Relaxed crystal structures

Gd2PtAl6Ge4 (R-3m), relaxed in r2SCAN:
{"group": "R-3m", "cell": {"a": 4.186, "c": 51.712}, "sites": [["Gd", "6c", 0, 0, 0.4331], ["Pt", "3a", 0, 0, 0], ["Al", "6c", 0, 0, 0.0485], ["Al", "6c", 0, 0, 0.1847], ["Al", "6c", 0, 0, 0.319], ["Ge", "6c", 0, 0, 0.1349], ["Ge", "6c", 0, 0, 0.2667]]}

IrPt3Al4H (R3), no spin, relaxed in r2SCAN:
{"group": "R3", "cell": {"a": 6.969, "c": 8.44}, "sites": [["Ir", "3a", 0, 0, 0], ["Pt", "9b", 0.0407, 0.7688, 0.4621], ["Al", "3a", 0, 0, 0.6966], ["Al", "9b", 0.1017, 0.3898, 0.89], ["H", "3a", 0, 0, 0.3938]]}

IrPt3Al4 (R3), no spin, relaxed in r2SCAN:
{"group": "R3", "cell": {"a": 6.898, "c": 8.386}, "sites": [["Ir", "3a", 0, 0, 0], ["Pt", "9b", 0.0369, 0.7715, 0.4677], ["Al", "3a", 0, 0, 0.6974], ["Al", "9b", 0.1072, 0.3961, 0.8993]]}

Pt4Al3Ge (R3), relaxed in r2SCAN:
{"group": "R3", "cell": {"a": 6.921, "c": 8.547}, "sites": [["Pt", "3a", 0, 0, 0], ["Pt", "9b", 0.0495, 0.7768, 0.452], ["Ge", "3a", 0, 0, 0.6839], ["Al", "9b", 0.1093, 0.4001, 0.8904]]}

Ge8H (R-3m), no spin, relaxed in r2SCAN:
{"group": "R-3m", "cell": {"a": 8.106, "c": 10.42}, "sites": [["Ge", "6c", 0, 0, 0.1624], ["Ge", "18h", 0.1639, 0.8361, 0.4531], ["H", "3a", 0, 0, 0]]}

Pt4Al4H (R3), no spin, relaxed in r2SCAN:
{"group": "R3", "cell": {"a": 7.003, "c": 8.496}, "sites": [["Pt", "3a", 0, 0, 0], ["Pt", "9b", 0.048, 0.7681, 0.4474], ["Al", "3a", 0, 0, 0.6844], ["Al", "9b", 0.097, 0.389, 0.8835], ["H", "3a", 0, 0, 0.3939]]}
